Relaxed structures: P-4m2 Ga2AsP(001) [zincblende (100)] on Fm-3m CaO(100)

4 cells of Ga2AsP(001) on 5 of CaO(100), with [010] along [01-3]; the film is strained by −3.1% and −3.1% in the plane and +2.9% along its normal. The learned potential PET-MAD placed the film on the substrate, for up to three pairs of terminations. DFT then relaxed up to 6 Å on each side of the interface, with the rest of the substrate held and the rest of the film rigid, and the same atoms of each slab alone.

The interface (16 As, 40 Ca, 32 Ga, 40 O and 16 P atoms), relaxed in r2SCAN+rVV10:
144
Lattice="3.3892 6.7783 0 -6.7783 3.3892 0 0 0 53.76" pbc="T T F"
Ca -1.694 1.692 6.91
O -3.39 3.386 6.941
O -0.001 3.386 6.941
Ca -5.083 5.081 6.91
Ca -1.694 5.081 6.91
Ca 1.696 5.081 6.91
O -3.39 6.775 6.941
O -0.001 6.775 6.941
O 3.389 6.775 6.941
Ca -1.694 8.47 6.91
O -1.695 1.694 9.286
Ca -6.778 3.388 9.276
Ca -3.389 3.388 9.276
Ca 0.001 3.388 9.276
O -5.085 5.084 9.286
O -1.695 5.084 9.286
O 1.694 5.084 9.286
Ca -3.389 6.777 9.276
Ca 0.001 6.777 9.276
O -1.695 8.473 9.286
O 0 0 11.668
Ca -1.695 1.695 11.668
O -3.389 3.389 11.668
O 0 3.389 11.668
Ca -5.084 5.084 11.668
Ca -1.695 5.084 11.668
Ca 1.695 5.084 11.668
O -3.389 6.778 11.668
O 0 6.778 11.668
Ca -1.695 8.473 11.668
Ca 0 0 14.064
O -1.695 1.695 14.064
Ca -3.389 3.389 14.064
Ca 0 3.389 14.064
O -5.084 5.084 14.064
O -1.695 5.084 14.064
O 1.695 5.084 14.064
Ca -3.389 6.778 14.064
Ca 0 6.778 14.064
O -1.695 8.473 14.064
O 0 0 16.461
Ca -1.695 1.695 16.461
O -3.389 3.389 16.461
O 0 3.389 16.461
Ca -5.084 5.084 16.461
Ca -1.695 5.084 16.461
Ca 1.695 5.084 16.461
O -3.389 6.778 16.461
O 0 6.778 16.461
Ca -1.695 8.473 16.461
Ca 0 0 18.857
O -1.695 1.695 18.857
Ca -3.389 3.389 18.857
Ca 0 3.389 18.857
O -5.084 5.084 18.857
O -1.695 5.084 18.857
O 1.695 5.084 18.857
Ca -3.389 6.778 18.857
Ca 0 6.778 18.857
O -1.695 8.473 18.857
Ca -1.701 1.673 21.208
O -3.417 3.366 21.238
O 0.028 3.409 21.237
Ca -5.085 5.081 21.247
Ca -1.687 5.102 21.206
Ca 1.701 5.082 21.264
O -3.392 6.829 21.286
O 0.001 6.776 21.276
Ca -1.699 8.472 21.267
O -3.386 10.113 21.287
O -1.683 1.708 23.412
O -1.706 5.068 23.409
O -5.084 5.081 23.503
Ca -0.101 3.327 23.594
Ca -3.289 3.448 23.597
Ca -0.009 0.13 23.768
Ca -3.378 6.644 23.756
Ca 0.003 6.772 23.75
O 1.662 5.072 23.939
O -1.655 8.47 23.934
Ga 1.356 4.725 25.846
Ga -1.343 8.79 25.845
P -2.554 1.52 26.451
P -0.827 5.18 26.454
P -3.862 6.68 26.645
P -6.273 3.459 26.652
Ga -1.682 3.349 27.804
Ga -5.062 5.064 27.95
Ga 0.003 6.743 28.03
Ga -3.376 8.456 28.154
As -0.014 2.534 29.395
As -3.344 4.183 29.394
As 1.669 5.911 29.544
As -1.652 7.59 29.545
Ga -0.819 0.85 30.942
Ga -2.544 5.868 30.943
Ga -4.197 2.541 30.953
Ga 0.833 4.179 30.954
P -2.53 1.663 32.329
P -5.919 3.358 32.329
P -0.835 5.052 32.329
P -4.224 6.747 32.329
Ga -1.682 3.358 33.709
Ga -5.071 5.052 33.709
Ga 0.012 6.747 33.709
Ga -3.377 8.442 33.709
As 0.012 2.51 35.191
As -3.377 4.205 35.191
As 1.707 5.9 35.191
As -1.682 7.594 35.191
Ga -0.835 0.816 36.672
Ga -4.224 2.511 36.672
Ga 0.86 4.205 36.672
Ga -2.53 5.9 36.672
P -2.53 1.663 38.052
P -5.919 3.358 38.052
P -0.835 5.052 38.052
P -4.224 6.747 38.052
Ga -1.682 3.358 39.433
Ga -5.071 5.052 39.433
Ga 0.012 6.747 39.433
Ga -3.377 8.442 39.433
As 0.012 2.51 40.914
As -3.377 4.205 40.914
As 1.707 5.9 40.914
As -1.682 7.594 40.914
Ga -0.835 0.816 42.395
Ga -4.224 2.511 42.395
Ga 0.86 4.205 42.395
Ga -2.53 5.9 42.395
P -2.519 1.661 43.765
P -5.928 3.365 43.765
P -0.844 5.059 43.765
P -4.214 6.744 43.765
Ga -1.681 3.359 45.174
Ga -5.072 5.056 45.172
Ga 0.012 6.751 45.172
Ga -3.375 8.443 45.174
As 0.178 2.84 46.738
As -3.541 3.879 46.733
As 1.542 5.574 46.733
As -1.516 7.924 46.738
Ga -0.83 0.815 46.879
Ga -2.525 5.899 46.879

The strained slab of P-4m2 Ga2AsP(001) [zincblende (100)] alone (16 As, 32 Ga and 16 P atoms), relaxed in r2SCAN+rVV10:
64
Lattice="3.3892 6.7783 0 -6.7783 3.3892 0 0 0 33.6" pbc="T T F"
Ga -4.22 2.494 6.484
Ga 0.863 4.189 6.484
P -2.265 1.518 6.678
P -6.175 3.472 6.678
P -1.091 5.167 6.678
P -3.96 6.602 6.678
Ga -1.678 3.342 8.144
Ga -5.067 5.037 8.144
Ga 0.017 6.731 8.144
Ga -3.372 8.426 8.144
As 0.019 2.499 9.642
As -3.374 4.185 9.642
As 1.709 5.88 9.642
As -1.675 7.583 9.642
Ga -0.83 0.8 11.116
Ga -4.219 2.495 11.122
Ga 0.865 4.189 11.122
Ga -2.524 5.884 11.116
P -2.525 1.647 12.498
P -5.914 3.341 12.498
P -0.83 5.036 12.498
P -4.219 6.73 12.498
Ga -1.677 3.341 13.879
Ga -5.067 5.036 13.879
Ga 0.017 6.73 13.879
Ga -3.372 8.425 13.879
As 0.017 2.494 15.36
As -3.372 4.188 15.36
As 1.712 5.883 15.36
As -1.677 7.578 15.36
Ga -0.83 0.799 16.841
Ga -4.219 2.494 16.841
Ga 0.864 4.188 16.841
Ga -2.525 5.883 16.841
P -2.525 1.647 18.222
P -5.914 3.341 18.222
P -0.83 5.036 18.222
P -4.219 6.73 18.222
Ga -1.677 3.341 19.603
Ga -5.067 5.036 19.603
Ga 0.017 6.73 19.603
Ga -3.372 8.425 19.603
As 0.017 2.494 21.084
As -3.372 4.188 21.084
As 1.712 5.883 21.084
As -1.677 7.578 21.084
Ga -0.83 0.799 22.565
Ga -4.219 2.494 22.565
Ga 0.864 4.188 22.565
Ga -2.525 5.883 22.565
P -2.514 1.644 23.935
P -5.923 3.348 23.935
P -0.84 5.042 23.935
P -4.209 6.728 23.935
Ga -1.676 3.342 25.344
Ga -5.067 5.039 25.342
Ga 0.017 6.734 25.342
Ga -3.37 8.426 25.344
As 0.183 2.823 26.907
As -3.537 3.862 26.902
As 1.547 5.557 26.902
As -1.512 7.907 26.907
Ga -0.826 0.799 27.048
Ga -2.52 5.882 27.048

The interface (16 As, 40 Ca, 32 Ga, 40 O and 16 P atoms), relaxed in r2SCAN+rVV10:
144
Lattice="3.3892 6.7783 0 -6.7783 3.3892 0 0 0 53.76" pbc="T T F"
Ca -1.694 1.692 6.901
O -3.39 3.386 6.932
O -0.001 3.386 6.932
Ca -5.083 5.081 6.901
Ca -1.694 5.081 6.901
Ca 1.696 5.081 6.901
O -3.39 6.775 6.932
O -0.001 6.775 6.932
O 3.389 6.775 6.932
Ca -1.694 8.47 6.901
O -1.695 1.694 9.277
Ca -6.778 3.388 9.267
Ca -3.389 3.388 9.267
Ca 0.001 3.388 9.267
O -5.085 5.084 9.277
O -1.695 5.084 9.277
O 1.694 5.084 9.277
Ca -3.389 6.777 9.267
Ca 0.001 6.777 9.267
O -1.695 8.473 9.277
O 0 0 11.659
Ca -1.695 1.695 11.659
O -3.389 3.389 11.659
O 0 3.389 11.659
Ca -5.084 5.084 11.659
Ca -1.695 5.084 11.659
Ca 1.695 5.084 11.659
O -3.389 6.778 11.659
O 0 6.778 11.659
Ca -1.695 8.473 11.659
Ca 0 0 14.055
O -1.695 1.695 14.055
Ca -3.389 3.389 14.055
Ca 0 3.389 14.055
O -5.084 5.084 14.055
O -1.695 5.084 14.055
O 1.695 5.084 14.055
Ca -3.389 6.778 14.055
Ca 0 6.778 14.055
O -1.695 8.473 14.055
O 0 0 16.452
Ca -1.695 1.695 16.452
O -3.389 3.389 16.452
O 0 3.389 16.452
Ca -5.084 5.084 16.452
Ca -1.695 5.084 16.452
Ca 1.695 5.084 16.452
O -3.389 6.778 16.452
O 0 6.778 16.452
Ca -1.695 8.473 16.452
Ca 0 0 18.848
O -1.695 1.695 18.848
Ca -3.389 3.389 18.848
Ca 0 3.389 18.848
O -5.084 5.084 18.848
O -1.695 5.084 18.848
O 1.695 5.084 18.848
Ca -3.389 6.778 18.848
Ca 0 6.778 18.848
O -1.695 8.473 18.848
O -3.384 3.382 21.2
Ca -5.116 5.099 21.195
Ca -1.661 5.072 21.196
O -3.394 6.788 21.201
Ca -1.695 8.474 21.213
Ca -1.716 1.682 21.275
O 0 3.39 21.281
Ca 1.716 5.098 21.277
O 0.047 6.765 21.3
O 3.342 6.794 21.3
O -1.657 5.015 23.448
O -5.12 5.156 23.445
O -1.695 8.477 23.442
Ca -3.489 3.49 23.524
Ca -3.289 6.68 23.528
Ca 0.001 3.391 23.7
Ca -6.599 3.404 23.805
Ca -0.178 6.771 23.809
O -1.885 1.772 23.892
O 1.884 5.008 23.89
Ga -2.174 2.158 25.811
Ga 2.179 4.645 25.811
As -4.214 3.368 26.44
As -2.551 6.844 26.441
As -0.196 1.427 26.747
As 0.221 5.423 26.751
Ga -3.383 5.108 27.989
Ga -1.688 8.498 28.038
Ga 0.008 3.421 28.199
Ga 1.708 6.811 28.193
P -1.746 4.261 29.489
P -5.016 5.966 29.488
P -0.016 7.689 29.503
P -3.352 9.317 29.504
Ga -2.551 2.579 30.89
Ga -5.915 4.276 30.858
Ga -0.843 5.953 30.858
Ga -4.209 7.647 30.89
As -0.838 1.724 32.354
As -4.227 3.419 32.354
As 0.857 5.114 32.354
As -2.533 6.808 32.354
Ga 0.009 3.419 33.835
Ga -3.38 5.114 33.835
Ga 1.704 6.808 33.835
Ga -1.685 8.503 33.835
P -1.685 4.266 35.216
P -5.075 5.961 35.216
P 0.009 7.655 35.216
P -3.38 9.35 35.216
Ga -2.533 2.572 36.597
Ga -5.922 4.266 36.597
Ga -0.838 5.961 36.597
Ga -4.227 7.655 36.597
As -0.838 1.724 38.078
As -4.227 3.419 38.078
As 0.857 5.114 38.078
As -2.533 6.808 38.078
Ga 0.009 3.419 39.559
Ga -3.38 5.114 39.559
Ga 1.704 6.808 39.559
Ga -1.685 8.503 39.559
P -1.685 4.266 40.94
P -5.075 5.961 40.94
P 0.009 7.655 40.94
P -3.38 9.35 40.94
Ga -2.533 2.572 42.321
Ga -5.922 4.266 42.321
Ga -0.838 5.961 42.321
Ga -4.227 7.655 42.321
As -0.834 1.724 43.788
As -4.23 3.421 43.789
As 0.854 5.116 43.789
As -2.529 6.808 43.788
Ga 0.01 3.419 45.293
Ga -3.377 5.116 45.291
Ga 1.707 6.81 45.291
Ga -1.684 8.503 45.293
P -1.808 4.021 46.753
P -4.948 6.209 46.752
P 0.135 7.904 46.752
P -3.503 9.105 46.753
Ga -5.915 4.266 46.887
Ga -0.831 5.96 46.887

The strained slab of P-4m2 Ga2AsP(001) [zincblende (100)] alone (16 As, 32 Ga and 16 P atoms), relaxed in r2SCAN+rVV10:
64
Lattice="3.3892 6.7783 0 -6.7783 3.3892 0 0 0 33.6" pbc="T T F"
Ga -2.535 2.574 6.507
Ga -4.229 7.658 6.507
As -0.483 1.549 6.683
As -4.586 3.6 6.683
As 0.498 5.295 6.683
As -2.178 6.632 6.683
Ga 0.007 3.422 8.257
Ga -3.382 5.116 8.257
Ga 1.702 6.811 8.257
Ga -1.687 8.505 8.257
P -1.695 4.254 9.656
P -5.069 5.978 9.656
P 0.015 7.673 9.656
P -3.39 9.338 9.656
Ga -2.535 2.574 11.044
Ga -5.924 4.269 11.023
Ga -0.84 5.963 11.023
Ga -4.229 7.658 11.044
As -0.84 1.726 12.512
As -4.229 3.421 12.512
As 0.854 5.116 12.512
As -2.535 6.81 12.512
Ga 0.007 3.421 13.993
Ga -3.382 5.116 13.993
Ga 1.702 6.81 13.993
Ga -1.688 8.505 13.993
P -1.688 4.268 15.374
P -5.077 5.963 15.374
P 0.007 7.657 15.374
P -3.382 9.352 15.374
Ga -2.535 2.574 16.755
Ga -5.924 4.268 16.755
Ga -0.84 5.963 16.755
Ga -4.229 7.657 16.755
As -0.84 1.726 18.236
As -4.229 3.421 18.236
As 0.854 5.116 18.236
As -2.535 6.81 18.236
Ga 0.007 3.421 19.717
Ga -3.382 5.116 19.717
Ga 1.702 6.81 19.717
Ga -1.688 8.505 19.717
P -1.688 4.268 21.098
P -5.077 5.963 21.098
P 0.007 7.657 21.098
P -3.382 9.352 21.098
Ga -2.535 2.574 22.479
Ga -5.924 4.268 22.479
Ga -0.84 5.963 22.479
Ga -4.229 7.657 22.479
As -0.836 1.726 23.946
As -4.232 3.423 23.947
As 0.852 5.118 23.947
As -2.531 6.81 23.946
Ga -3.379 5.118 25.449
Ga 1.705 6.812 25.449
Ga 0.008 3.421 25.451
Ga -1.687 8.505 25.451
P -1.81 4.023 26.911
P -4.951 6.211 26.91
P 0.133 7.905 26.91
P -3.505 9.107 26.911
Ga -5.917 4.268 27.045
Ga -0.834 5.963 27.045
